Relaxed structures from a DFT study of an O vacancy holding one H in amorphous In-Ga-Zn oxide (In:Ga:Zn = 2:3:1)

They can include metastable forms and reference structures, such as a clean host or a free molecule. Learned potentials proposed many of the starting structures, and made any amorphous part.

A periodic cell (Ga36HIn24O101Zn12, charge +1), relaxed in r2SCAN:
174
Lattice="12.9499 0 0 0 12.9499 0 0 0 12.9499" pbc="T T T"
O 4.117 10.73 -0.001
In 11.622 3.09 0.112
O 11.91 9.568 0.082
O 0.211 6.786 0.18
O 7.886 6.29 0.27
Ga 0.443 12.759 0.271
O 0.254 1.721 0.439
Zn 10.142 10.413 0.361
O 5.009 0.678 0.681
O 6.331 8.803 0.651
O 6.822 11.412 0.795
Ga 8.005 12.799 0.848
Zn 9.574 5.872 1.065
O 1.58 11.465 1.115
In 6.527 5.071 1.348
O 9.604 12.158 1.386
O 10.236 2.08 1.524
O 2.651 2.385 1.507
O 3.11 5.468 1.456
In 3.048 0.121 1.579
In 12.279 8.25 1.614
O 5.466 3.281 1.707
O 12.652 4.082 1.66
O 12.209 12.455 1.703
O 1.845 8.342 1.838
In 1.076 5.613 1.911
O 7.485 1.175 2.049
In 3.929 7.687 2.102
Ga 6.66 9.948 2.134
O 10.501 7.029 2.175
O 10.069 9.723 2.174
O 8.324 4.331 2.346
Ga 10.96 0.619 2.409
Ga 8.697 2.485 2.376
Zn 5.627 1.223 2.62
In 0.779 2.392 2.594
O 5.636 6.446 2.633
In 3.692 3.852 2.779
O 4.947 9.534 2.791
O 7.737 8.458 3.031
Ga 9.369 11.194 3.139
In 0.614 11.521 3.058
O 4.317 12.512 3.137
O 1.656 0.485 3.213
O 0.145 6.865 3.258
Ga 9.561 8.366 3.294
O 12.793 9.517 3.262
O 7.516 11.175 3.348
O 12.044 1.745 3.569
O 1.666 4.118 3.622
Zn 11.465 6.043 3.774
Ga 1.513 8.558 3.76
Ga 4.075 10.782 3.803
Ga 6.691 7.244 3.908
O 10.179 12.712 3.887
O 4.501 2.086 4.018
O 3.1 7.62 4.065
O 2.257 10.51 4.144
O 9.171 2.475 4.237
Ga 8.429 4.471 4.252
Zn 3.146 0.76 4.535
O 4.385 4.728 4.643
O 9.861 10.063 4.642
O 10.234 4.866 4.709
O 8.034 6.211 4.703
O 10.624 7.591 4.724
In 11.229 3.014 4.954
O 7.039 3.504 5.067
Zn 6.845 11.722 5.088
In 11.828 9.363 5.182
O 12.576 11.55 5.154
Ga 5.199 3.231 5.306
O 5.746 7.752 5.393
O 4.985 11.073 5.37
Ga 1.496 4.341 5.492
Ga 11.082 12.672 5.497
In 3.984 6.525 5.602
Ga 8.029 2.005 5.682
O 0.848 8.794 5.673
O 6.909 0.595 5.778
O 12.61 4.346 5.91
Ga 9.453 6.716 5.907
O 2.404 2.904 6.091
O 2.376 0.132 6.15
O 11.198 1.394 6.242
O 1.96 6.026 6.152
In 1.461 11.22 6.232
O 8.612 8.304 6.414
Ga 9.334 10.088 6.436
O 7.535 10.548 6.569
Ga 6.816 8.493 6.713
O 10.132 11.819 6.841
Ga 1.084 7.473 6.925
O 5.31 2.75 7.074
Ga 4.486 10.755 7.075
Ga 1.959 1.599 7.249
O 11.056 9.398 7.211
O 8.791 2.487 7.302
O 2.824 10.195 7.388
Zn 5.898 0.86 7.466
O 12.322 6.993 7.503
Ga 12.27 5.113 7.605
O 4.439 5.964 7.625
O 9.792 6.098 7.586
O 5.548 9.368 7.794
O 5.253 12.094 8.128
In 10.751 1.852 8.216
Ga 5.007 4.226 8.193
O 6.954 7.223 8.187
O 0.589 11.549 8.192
O 0.35 1.653 8.277
Zn 6.849 10.898 8.34
In 11.527 11.184 8.32
O 2.029 7.783 8.471
O 11.335 3.841 8.608
O 0.84 4.817 8.599
O 2.99 1.072 8.755
Ga 8.657 6.977 8.759
Ga 7.795 2.73 8.869
Ga 11.431 8.023 8.877
O 3.432 3.863 9.037
O 7.133 1.001 9.088
In 2.581 5.808 9.1
In 5.131 7.693 9.105
O 6.572 4.083 9.188
O 11.058 0.087 9.307
O 9.603 8.516 9.338
In 2.2 9.729 9.394
In 1.13 0.142 9.633
Zn 0.316 3.27 9.608
O 12.188 9.574 9.669
O 8.1 11.118 9.734
Zn 4.264 12.704 9.826
O 9.264 2.797 10.006
Ga 3.243 2.427 10.114
O 8.637 5.85 10.232
O 11.649 6.619 10.224
O 4.054 9.096 10.158
O 2.594 11.682 10.237
In 10.407 4.756 10.307
O 4.538 6.04 10.293
Ga 7.296 12.691 10.421
Ga 9.187 9.869 10.562
O 1.42 2.077 10.732
O 4.726 1.589 10.801
In 6.647 5.554 10.784
O 5.723 11.94 10.976
O 1.831 6.099 11.09
O 6.531 7.759 11.065
Ga 10.992 12.846 11.131
O 12.329 4.207 11.313
O 10.476 11.064 11.287
Ga 0.026 5.996 11.402
Ga 12.493 10.139 11.424
O 1.36 9.557 11.472
O 12.795 12.179 11.495
Ga 8.821 2.148 11.816
O 8.153 0.339 11.949
O 10.669 1.508 11.88
O 3.197 3.459 12
In 4.929 9.03 12.011
In 3.579 5.57 12.211
O 8.932 9.169 12.225
Zn 2.433 11.17 12.157
O 5.656 4.697 12.396
O 2.306 0.369 12.56
Ga 1.925 2.213 12.603
In 5.097 2.572 12.617
H 9.181 4.081 12.621
O 10.046 4.574 12.639
Ga 7.615 7.986 12.589
Zn 1.77 8.168 12.792
Ga 5.381 12.019 12.771
O 3.697 7.603 12.907

A periodic cell (Ga36HIn24O101Zn12, charge +1), relaxed in HSE06:
174
Lattice="12.9499 0 0 0 12.9499 0 0 0 12.9499" pbc="T T T"
In 11.619 3.074 0.106
O 11.921 9.552 0.076
O 0.225 6.783 0.181
O 7.885 6.298 0.292
Ga 0.436 12.756 0.277
O 0.254 1.712 0.428
Zn 10.147 10.398 0.357
O 6.35 8.827 0.64
O 4.987 0.68 0.678
O 6.809 11.433 0.813
Ga 8.008 12.803 0.846
Zn 9.584 5.894 1.053
O 1.577 11.472 1.121
In 6.527 5.066 1.344
O 9.601 12.164 1.393
O 10.243 2.077 1.532
O 2.64 2.376 1.512
O 3.093 5.46 1.46
In 3.033 0.126 1.583
O 12.676 4.062 1.627
In 12.3 8.25 1.615
O 5.443 3.295 1.693
O 12.216 12.46 1.718
O 1.857 8.357 1.848
In 1.069 5.596 1.902
O 7.483 1.183 2.039
In 3.921 7.679 2.119
Ga 6.657 9.952 2.14
O 10.51 7.055 2.163
O 10.057 9.737 2.175
O 8.304 4.317 2.349
Ga 10.966 0.622 2.418
Ga 8.699 2.482 2.371
Zn 5.618 1.232 2.598
In 0.773 2.389 2.585
O 5.646 6.454 2.617
In 3.677 3.847 2.775
O 4.939 9.538 2.781
O 7.738 8.459 3.04
Ga 9.367 11.204 3.136
In 0.618 11.515 3.058
O 4.292 12.506 3.133
O 1.644 0.484 3.207
O 0.148 6.857 3.232
Ga 9.563 8.381 3.288
O 12.794 9.514 3.264
O 7.518 11.168 3.355
O 12.046 1.763 3.568
O 1.657 4.104 3.621
Zn 11.454 6.063 3.762
Ga 1.515 8.56 3.769
Ga 4.065 10.779 3.8
Ga 6.699 7.234 3.904
O 10.191 12.712 3.89
O 4.503 2.093 4.011
O 3.103 7.62 4.075
O 9.165 2.469 4.237
Ga 8.44 4.463 4.245
O 2.249 10.51 4.156
Zn 3.14 0.761 4.521
O 4.386 4.727 4.628
O 9.874 10.07 4.638
O 10.25 4.844 4.669
O 8.046 6.201 4.693
O 10.615 7.598 4.72
In 11.23 3.011 4.957
O 7.047 3.509 5.069
Zn 6.838 11.718 5.098
In 11.829 9.37 5.183
O 12.583 11.552 5.155
Ga 5.208 3.237 5.293
O 5.753 7.721 5.392
O 4.974 11.06 5.367
Ga 1.488 4.342 5.489
Ga 11.086 12.675 5.501
In 3.984 6.51 5.599
Ga 8.028 2.01 5.683
O 0.832 8.768 5.666
O 6.916 0.599 5.78
O 12.608 4.34 5.921
Ga 9.437 6.739 5.901
O 2.373 0.148 6.146
O 2.397 2.919 6.102
O 1.96 6.025 6.15
O 11.19 1.4 6.247
In 1.453 11.253 6.244
O 8.596 8.317 6.393
Ga 9.334 10.091 6.425
O 7.537 10.547 6.578
Ga 6.806 8.493 6.707
O 10.138 11.817 6.837
Ga 1.084 7.467 6.932
O 5.308 2.762 7.061
Ga 4.478 10.75 7.072
Ga 1.966 1.61 7.249
O 11.052 9.408 7.202
O 8.78 2.476 7.31
O 2.806 10.227 7.405
Zn 5.909 0.861 7.465
O 12.331 6.988 7.537
Ga 12.285 5.105 7.615
O 4.443 5.963 7.622
O 9.774 6.105 7.566
O 5.531 9.358 7.782
O 5.249 12.089 8.119
In 10.73 1.857 8.216
Ga 5.006 4.226 8.188
O 6.965 7.249 8.197
O 0.559 11.593 8.171
O 0.367 1.657 8.283
Zn 6.839 10.891 8.342
In 11.523 11.187 8.311
O 2.042 7.78 8.471
O 11.333 3.84 8.611
O 0.847 4.82 8.616
O 2.997 1.08 8.754
Ga 8.662 6.968 8.763
Ga 7.793 2.73 8.88
Ga 11.438 8.02 8.902
O 7.128 1.006 9.1
O 3.443 3.872 9.051
In 2.586 5.808 9.111
In 5.146 7.681 9.109
O 6.569 4.085 9.184
O 11.044 0.091 9.299
O 9.61 8.504 9.344
In 2.249 9.709 9.409
In 1.147 0.144 9.611
Zn 0.318 3.262 9.611
O 12.17 9.589 9.673
O 8.084 11.106 9.746
Zn 4.268 12.707 9.824
O 9.267 2.797 10.002
Ga 3.244 2.43 10.114
O 8.635 5.827 10.222
O 11.649 6.612 10.243
O 4.086 9.078 10.168
O 2.587 11.677 10.218
In 10.411 4.749 10.311
O 4.537 6.043 10.294
Ga 7.301 12.691 10.428
Ga 9.194 9.869 10.56
O 1.435 2.068 10.731
O 4.719 1.606 10.814
In 6.645 5.54 10.783
O 5.724 11.967 10.983
O 1.837 6.086 11.096
O 6.526 7.729 11.082
Ga 10.997 12.845 11.12
O 12.323 4.202 11.315
O 10.467 11.071 11.293
Ga 0.032 5.984 11.409
Ga 12.504 10.141 11.424
O 1.37 9.553 11.463
O 12.792 12.169 11.502
Ga 8.819 2.152 11.822
O 10.669 1.501 11.877
O 8.153 0.341 11.951
O 3.19 3.462 12.018
In 4.929 9.007 12.029
In 3.581 5.565 12.214
O 8.935 9.156 12.211
Zn 2.433 11.182 12.15
O 5.657 4.698 12.394
O 2.301 0.36 12.568
Ga 1.925 2.201 12.601
In 5.082 2.577 12.621
H 9.197 4.102 12.63
O 10.06 4.578 12.646
Ga 7.618 7.982 12.588
Zn 1.778 8.165 12.801
Ga 5.377 12.021 12.774
O 3.705 7.587 12.925
O 4.123 10.723 12.917

A periodic cell (Ga36HIn24O101Zn12, charge +1), relaxed in r2SCAN:
174
Lattice="12.9499 0 0 0 12.9499 0 0 0 12.9499" pbc="T T T"
O 4.082 10.719 0.008
In 11.662 3.106 0.086
O 11.889 9.565 0.074
O 7.877 6.244 0.2
O 0.23 6.827 0.156
Ga 0.43 12.767 0.29
O 0.262 1.729 0.445
Zn 10.125 10.356 0.385
O 5.009 0.677 0.678
O 6.304 8.724 0.666
Zn 9.565 5.563 0.853
O 6.691 11.322 0.885
O 1.563 11.478 1.132
Ga 7.923 12.616 1.125
In 6.535 5.053 1.332
O 3.118 5.467 1.44
O 9.57 11.977 1.415
O 10.227 2.039 1.54
O 2.664 2.397 1.507
In 3.044 0.124 1.585
In 12.233 8.244 1.617
O 5.471 3.265 1.703
O 12.658 4.107 1.651
O 12.184 12.463 1.714
O 1.87 8.319 1.85
In 1.086 5.653 1.885
O 10.418 6.802 2.006
In 3.934 7.66 2.092
O 7.47 1.106 2.174
O 10.167 9.556 2.23
Ga 6.633 9.877 2.159
O 8.307 4.264 2.339
Ga 8.697 2.424 2.407
Ga 11.012 0.665 2.479
Zn 5.59 1.255 2.627
In 0.803 2.434 2.587
O 5.626 6.404 2.63
In 3.709 3.876 2.781
O 4.935 9.503 2.829
O 7.709 8.405 3.004
Ga 9.505 8.085 3.073
In 0.605 11.549 3.077
O 4.316 12.527 3.143
O 1.653 0.507 3.212
O 0.047 6.858 3.187
O 12.837 9.527 3.24
Ga 9.449 11.084 3.182
O 7.572 11.122 3.345
O 12.083 1.795 3.578
O 1.683 4.156 3.613
Zn 11.415 5.949 3.663
Ga 1.572 8.639 3.752
Ga 4.098 10.801 3.812
Ga 6.661 7.204 3.915
O 10.178 12.712 3.876
O 4.492 2.107 4.037
O 3.096 7.605 4.066
O 2.28 10.527 4.143
Ga 8.43 4.439 4.244
O 9.183 2.459 4.265
Zn 3.128 0.79 4.543
O 10.565 7.574 4.588
O 4.413 4.739 4.654
O 10.228 4.849 4.715
O 8.04 6.193 4.655
O 9.978 10.217 4.75
In 11.234 3.006 4.985
O 7.058 3.491 5.105
In 11.818 9.302 5.124
O 12.584 11.555 5.148
Zn 6.894 11.723 5.083
Ga 5.211 3.237 5.328
O 5.749 7.759 5.393
O 5.023 11.088 5.37
Ga 1.506 4.35 5.483
Ga 11.041 12.602 5.512
In 3.986 6.532 5.613
Ga 8.062 1.998 5.728
O 0.848 8.803 5.651
O 6.95 0.581 5.82
O 12.624 4.335 5.908
Ga 9.452 6.731 5.862
O 2.407 2.904 6.074
O 2.369 0.141 6.152
O 11.202 1.352 6.22
O 1.967 6.029 6.155
In 1.439 11.236 6.241
O 8.62 8.324 6.349
Ga 9.362 10.093 6.481
O 7.553 10.55 6.592
Ga 6.826 8.539 6.691
Ga 1.09 7.487 6.906
O 10.12 11.84 6.938
O 5.319 2.754 7.096
Ga 4.487 10.789 7.07
Ga 1.95 1.613 7.243
O 11.094 9.388 7.209
O 8.838 2.47 7.346
O 2.824 10.228 7.386
Zn 5.931 0.88 7.498
O 12.329 6.999 7.47
Ga 12.299 5.126 7.593
O 4.451 5.97 7.628
O 9.792 6.147 7.554
O 5.54 9.394 7.784
O 5.257 12.12 8.138
In 10.868 1.869 8.193
Ga 5.032 4.237 8.217
O 6.965 7.272 8.156
O 0.582 11.584 8.192
O 0.335 1.702 8.268
Zn 6.843 10.904 8.352
In 11.532 11.199 8.355
O 2.028 7.806 8.453
O 11.355 3.878 8.604
O 0.872 4.837 8.58
Ga 8.662 7.022 8.735
O 2.958 1.084 8.755
Ga 11.432 8.067 8.828
Ga 7.84 2.753 8.907
O 3.449 3.874 9.047
In 2.611 5.832 9.075
In 5.158 7.72 9.109
O 7.163 1.027 9.15
O 6.599 4.103 9.198
O 11.134 0.14 9.34
O 9.597 8.577 9.31
In 2.198 9.74 9.393
In 1.091 0.169 9.636
Zn 0.339 3.326 9.634
O 12.19 9.602 9.676
O 8.068 11.142 9.771
Zn 4.222 12.7 9.817
O 9.264 2.997 10.041
Ga 3.241 2.432 10.112
O 8.656 5.945 10.234
O 11.677 6.678 10.202
O 4.046 9.101 10.156
O 2.555 11.697 10.233
In 10.443 4.843 10.308
O 4.576 6.051 10.282
Ga 7.223 12.682 10.442
Ga 9.178 9.89 10.573
O 1.413 2.085 10.737
O 4.718 1.567 10.786
In 6.682 5.579 10.798
O 6.535 7.801 11.044
O 5.659 11.894 10.971
O 1.868 6.129 11.06
Ga 10.963 12.897 11.158
O 12.397 4.265 11.304
O 10.45 11.104 11.278
Ga 0.066 6.051 11.376
Ga 12.482 10.167 11.431
O 1.346 9.577 11.478
O 12.766 12.201 11.525
O 10.591 1.55 11.889
Ga 8.931 2.686 11.897
O 3.214 3.452 11.989
In 4.923 9.036 12.013
O 7.859 0.174 12.174
H 7.767 1.179 12.233
In 3.594 5.573 12.188
O 8.91 9.177 12.235
Zn 2.415 11.187 12.153
O 5.656 4.691 12.383
O 9.949 4.252 12.464
O 2.305 0.369 12.566
Ga 1.942 2.213 12.605
In 5.128 2.565 12.592
Ga 7.609 7.965 12.581
Zn 1.778 8.204 12.805
Ga 5.349 12.012 12.773
O 3.692 7.602 12.896

A periodic cell (Ga36HIn24O101Zn12, charge +1), relaxed in HSE06:
174
Lattice="12.9499 0 0 0 12.9499 0 0 0 12.9499" pbc="T T T"
In 11.663 3.09 0.074
O 11.899 9.55 0.067
O 7.872 6.248 0.226
O 0.243 6.83 0.157
Ga 0.422 12.765 0.295
O 0.265 1.721 0.433
Zn 10.127 10.334 0.38
O 4.987 0.683 0.671
O 6.329 8.753 0.652
Zn 9.56 5.566 0.853
O 6.669 11.346 0.913
O 1.56 11.487 1.136
Ga 7.926 12.616 1.124
In 6.529 5.047 1.327
O 3.1 5.461 1.443
O 9.558 11.953 1.413
O 2.656 2.39 1.51
In 3.029 0.13 1.586
O 10.228 2.03 1.551
O 12.684 4.087 1.613
In 12.24 8.247 1.621
O 5.448 3.279 1.686
O 12.19 12.469 1.73
In 1.076 5.64 1.871
O 1.889 8.337 1.865
O 10.418 6.812 2
In 3.926 7.652 2.111
O 7.47 1.104 2.169
O 10.177 9.553 2.236
Ga 6.632 9.88 2.164
O 8.285 4.246 2.345
Ga 8.698 2.415 2.412
Ga 11.031 0.678 2.495
Zn 5.581 1.26 2.601
In 0.804 2.436 2.576
O 5.634 6.413 2.612
In 3.696 3.873 2.777
O 4.93 9.505 2.822
O 7.712 8.401 3.003
Ga 9.506 8.087 3.067
In 0.611 11.541 3.076
O 4.292 12.523 3.135
O 1.642 0.508 3.203
O 0.044 6.849 3.154
O 12.844 9.523 3.244
Ga 9.455 11.084 3.177
O 7.582 11.106 3.358
O 12.09 1.824 3.575
O 1.677 4.146 3.612
Zn 11.403 5.967 3.654
Ga 1.58 8.646 3.763
Ga 4.091 10.799 3.807
Ga 6.668 7.196 3.908
O 10.194 12.709 3.871
O 4.497 2.113 4.027
O 3.103 7.608 4.08
Ga 8.438 4.432 4.241
O 2.276 10.528 4.154
O 9.182 2.451 4.269
Zn 3.122 0.794 4.529
O 4.42 4.736 4.637
O 8.05 6.186 4.643
O 10.559 7.581 4.588
O 10.238 4.829 4.684
O 10 10.231 4.751
In 11.235 3.006 4.987
O 7.073 3.495 5.119
In 11.823 9.306 5.125
O 12.595 11.556 5.145
Zn 6.893 11.72 5.095
Ga 5.226 3.24 5.311
O 5.757 7.73 5.391
O 5.012 11.084 5.367
Ga 1.493 4.353 5.479
Ga 11.046 12.594 5.508
In 3.989 6.514 5.609
O 0.835 8.776 5.646
Ga 8.073 2.002 5.741
O 6.967 0.585 5.827
O 12.617 4.332 5.921
Ga 9.435 6.752 5.857
O 2.36 0.162 6.146
O 2.389 2.918 6.082
O 11.206 1.35 6.209
O 1.968 6.027 6.151
O 8.603 8.338 6.32
In 1.431 11.273 6.255
Ga 9.364 10.094 6.472
O 7.555 10.546 6.605
Ga 6.817 8.542 6.684
Ga 1.093 7.48 6.913
O 10.129 11.835 6.933
O 5.311 2.76 7.079
Ga 4.477 10.788 7.066
Ga 1.943 1.625 7.242
O 11.089 9.391 7.207
O 8.851 2.456 7.363
O 2.804 10.266 7.404
Zn 5.945 0.882 7.498
O 9.775 6.163 7.539
O 12.342 6.994 7.505
Ga 12.311 5.119 7.607
O 4.456 5.965 7.621
O 5.52 9.386 7.769
O 5.253 12.118 8.13
In 10.899 1.865 8.177
Ga 5.032 4.233 8.205
O 6.975 7.305 8.166
O 0.545 11.642 8.168
O 0.332 1.71 8.278
O 2.05 7.803 8.45
Zn 6.829 10.895 8.356
In 11.525 11.201 8.353
O 11.351 3.877 8.612
O 0.882 4.837 8.591
Ga 8.666 7.019 8.742
O 2.949 1.093 8.752
Ga 11.434 8.069 8.843
Ga 7.853 2.755 8.919
O 3.462 3.881 9.057
In 2.618 5.829 9.083
In 5.169 7.711 9.11
O 7.163 1.035 9.161
O 6.6 4.104 9.184
O 11.107 0.143 9.334
O 9.602 8.571 9.317
In 2.247 9.718 9.41
In 1.106 0.172 9.621
Zn 0.339 3.329 9.649
O 12.177 9.617 9.677
O 8.05 11.132 9.784
Zn 4.223 12.705 9.815
Ga 3.24 2.437 10.11
O 9.247 3.025 10.069
O 8.648 5.934 10.23
O 11.673 6.672 10.217
O 4.08 9.089 10.165
O 2.547 11.69 10.212
In 10.441 4.841 10.319
O 4.57 6.058 10.279
Ga 7.226 12.685 10.444
Ga 9.182 9.893 10.572
O 1.425 2.076 10.736
O 4.708 1.581 10.791
In 6.673 5.565 10.786
O 5.659 11.922 10.977
O 1.871 6.113 11.062
O 6.526 7.769 11.06
Ga 10.963 12.899 11.152
O 12.395 4.265 11.307
O 10.442 11.11 11.28
Ga 0.069 6.046 11.382
Ga 12.492 10.169 11.431
O 1.356 9.574 11.471
O 12.761 12.195 11.531
O 10.587 1.546 11.891
Ga 8.922 2.698 11.917
O 3.21 3.453 12.002
In 4.925 9.012 12.031
Zn 2.417 11.199 12.144
O 7.853 0.179 12.178
H 7.74 1.169 12.247
In 3.593 5.569 12.188
O 8.914 9.161 12.22
O 5.655 4.696 12.375
O 9.967 4.253 12.473
O 2.301 0.36 12.571
Ga 1.946 2.202 12.602
In 5.122 2.571 12.586
Ga 7.613 7.956 12.578
Zn 1.785 8.207 12.821
Ga 5.344 12.014 12.776
O 3.7 7.586 12.913
O 4.087 10.711 12.925
